Relaxed structures from a DFT study of the aqueous cleavage of the Si-C bond of Si(NH2)3-CH2SiH3 (a cluster model of SiCN) by F⁻; 3 further explicit waters

They can include metastable forms and fragments. Learned potentials proposed many of the starting structures.

The reactants' complex (1 C, 1 F, 17 H, 3 N, 3 O and 2 Si atoms, charge -1, singlet), relaxed in B3LYP-D4 in a continuum of water:
27
pbc="F F F"
N 0.574 -0.72 -0.212
Si -0.688 -0.03 0.713
N -0.451 1.694 0.729
N -2.258 -0.19 -0.037
C -0.623 -0.834 2.402
Si 1.028 -0.807 3.277
F 0.697 0.19 -3.077
O -1.914 -0.211 -2.892
O 3.057 -0.859 -2.95
O 0.37 2.538 -1.904
H 0.668 -0.49 -1.205
H 0.901 -1.663 -0.015
H 0.374 2.025 1.23
H -1.248 2.264 1.016
H -2.951 0.52 0.206
H -2.702 -1.105 0.061
H -1.367 -0.328 3.043
H -0.948 -1.887 2.312
H 1.606 0.564 3.293
H 0.906 -1.255 4.692
H 2.005 -1.705 2.607
H -2.052 -0.174 -1.913
H -0.938 -0.081 -3
H 3.234 -0.95 -2.002
H 2.146 -0.453 -2.997
H 0.056 2.272 -1.005
H 0.517 1.675 -2.369

The products' complex (1 C, 1 F, 17 H, 3 N, 3 O and 2 Si atoms, charge -1, singlet), relaxed in B3LYP-D4 in a continuum of water:
27
pbc="F F F"
N -0.43 -1.848 -0.14
Si -1.348 -0.631 0.733
N -2.492 -0.426 -0.968
N -2.809 -0.976 1.582
C 2.946 -0.075 0.951
Si 2.939 1.786 0.791
F -0.413 -0.836 2.157
O -0.84 0.941 0.526
O 0.999 -0.41 -2.19
O -0.687 1.621 -1.985
H -0.931 -2.453 -0.788
H 0.607 -0.955 -1.464
H -1.966 0.106 -1.676
H 0.178 -2.426 0.437
H -2.811 -1.135 2.585
H -3.746 -0.901 1.2
H 3.537 -0.533 0.142
H 1.92 -0.466 0.899
H 2.366 2.222 -0.508
H 2.14 2.414 1.877
H 4.322 2.332 0.88
H 3.385 -0.377 1.916
H -2.801 -1.305 -1.391
H 0.419 0.415 -2.175
H -0.365 2.513 -2.179
H -3.336 0.122 -0.782
H -0.783 1.282 -0.43

An intermediate (1 C, 1 F, 17 H, 3 N, 3 O and 2 Si atoms, charge -1, singlet), relaxed in B3LYP-D4 in a continuum of water:
27
pbc="F F F"
N 0.41 0.182 -1.359
Si 0.444 0.451 0.398
N -0.326 -1.234 0.664
N -0.876 1.22 1.295
C 2.076 0.115 1.327
Si 3.384 -0.657 0.255
F 0.999 2.125 0.006
O -2.214 0.274 -2.328
O -2.784 2.306 -0.457
O -2.805 -1.516 -0.291
H 0.517 -0.781 -1.676
H -2.565 -0.415 -1.717
H 0.229 -1.984 0.245
H 1.018 0.782 -1.913
H -2.706 1.692 -1.219
H -0.639 2.097 1.755
H 2.493 1.05 1.737
H 1.896 -0.569 2.174
H 4.627 -0.99 1.011
H 3.793 0.245 -0.856
H 2.913 -1.929 -0.361
H -1.396 0.632 1.944
H -0.375 -1.472 1.658
H -2.118 1.927 0.184
H -2.898 -2.452 -0.52
H -1.84 -1.423 0.083
H -1.257 0.327 -2.038

An intermediate (1 C, 1 F, 17 H, 3 N, 3 O and 2 Si atoms, charge -1, singlet), relaxed in B3LYP-D4 in a continuum of water:
27
pbc="F F F"
N 0.489 -0.986 0.821
Si -0.742 0.614 0.163
N 0.353 0.684 -1.178
N -2.057 -0.559 0.266
C -0.279 1.518 1.767
Si 1.284 2.52 1.626
F 0.722 -3.087 -1.074
O -1.726 1.892 -0.537
O 2.472 -1.675 -2.294
O -1.678 -2.404 -1.878
H 1.451 -0.669 0.969
H 0.176 -1.365 1.718
H 1.02 -0.042 -1.421
H 0.54 -1.779 0.154
H -2.997 -0.169 0.23
H -2.024 -1.268 0.997
H -1.091 2.214 2.042
H -0.157 0.819 2.612
H 2.463 1.657 1.341
H 1.591 3.256 2.888
H 1.197 3.54 0.547
H 2.137 -1.532 -3.191
H 0.119 1.26 -1.981
H 1.776 -2.245 -1.844
H -0.766 -2.708 -1.622
H -1.878 -1.72 -1.188
H -2.397 2.234 0.069

A reactant or product on its own (1 C, 11 H, 3 N and 2 Si atoms, singlet), relaxed in B3LYP-D4 in a continuum of water:
17
pbc="F F F"
N -0.856 1.865 0.237
Si 0.164 0.522 0.582
N 0.233 0.484 2.309
N 1.589 0.833 -0.347
C -0.424 -1.177 0.057
Si -0.552 -1.475 -1.781
H -0.961 2.188 -0.722
H -1.723 1.988 0.754
H 0.598 -0.347 2.77
H 0.529 1.319 2.814
H 2.253 0.076 -0.503
H 2.091 1.709 -0.211
H 0.251 -1.943 0.482
H -1.416 -1.349 0.51
H -1.287 -2.736 -2.08
H -1.28 -0.37 -2.463
H 0.791 -1.588 -2.408

A reactant or product on its own (1 F, 6 H, 3 N and 1 Si atoms, singlet), relaxed in B3LYP-D4 in a continuum of water:
11
pbc="F F F"
N -1.068 -1.245 0.14
Si -0.174 0.197 0.109
N 1.31 -0.103 0.89
N -0.053 0.845 -1.459
F -0.991 1.392 0.891
H -2.045 -1.271 -0.142
H -0.846 -1.994 0.792
H 2.08 0.554 0.775
H 1.338 -0.533 1.813
H 0.386 0.311 -2.205
H 0.062 1.846 -1.604
